Relaxed crystal structures

BaZrO3 (Pm-3m), relaxed in PBEsol:
{"group": "Pm-3m", "cell": {"a": 4.181}, "sites": [["Ba", "1a", 0, 0, 0], ["Zr", "1b", 0.5, 0.5, 0.5], ["O", "3c", 0, 0.5, 0.5]]}

Ba2ZrTiO6 (Fm-3m), relaxed in r2SCAN:
{"group": "Fm-3m", "cell": {"a": 8.191}, "sites": [["Ba", "8c", 0.25, 0.25, 0.25], ["Ti", "4a", 0, 0, 0], ["Zr", "4b", 0.5, 0.5, 0.5], ["O", "24e", 0.2427, 0, 0]]}

Ba2HfTiO6 (Fm-3m), relaxed in r2SCAN:
{"group": "Fm-3m", "cell": {"a": 8.165}, "sites": [["Ba", "8c", 0.25, 0.25, 0.25], ["Ti", "4a", 0, 0, 0], ["Hf", "4b", 0.5, 0.5, 0.5], ["O", "24e", 0.2437, 0, 0]]}

Ba5Zr3Ti2O15 (R-3m), relaxed in r2SCAN:
{"group": "R-3m", "cell": {"a": 5.822, "c": 35.667}, "sites": [["Ba", "3a", 0, 0, 0], ["Ba", "6c", 0, 0, 0.1994], ["Ba", "6c", 0, 0, 0.4012], ["Ti", "6c", 0, 0, 0.1003], ["Zr", "6c", 0, 0, 0.2986], ["Zr", "3b", 0, 0, 0.5], ["O", "9e", 0.5, 0, 0], ["O", "18h", 0.5047, 0.4953, 0.2007], ["O", "18h", 0.5057, 0.4943, 0.4018]]}

Ba2HfTiO6 (Fm-3m), relaxed in PBEsol:
{"group": "Fm-3m", "cell": {"a": 8.121}, "sites": [["Ba", "8c", 0.25, 0.25, 0.25], ["Ti", "4a", 0, 0, 0], ["Hf", "4b", 0.5, 0.5, 0.5], ["O", "24e", 0.2435, 0, 0]]}

Ba2HfTiO6 (Amm2), relaxed in r2SCAN:
{"group": "Amm2", "cell": {"a": 8.093, "b": 5.846, "c": 5.879}, "sites": [["Ba", "4c", 0.2427, 0, 0.5], ["Ti", "2a", 0, 0, 0.0236], ["Hf", "2b", 0.5, 0, 0.9922], ["O", "4c", 0.2401, 0, 0.9811], ["O", "4d", 0, 0.2392, 0.2275], ["O", "4e", 0.5, 0.2495, 0.2401]]}
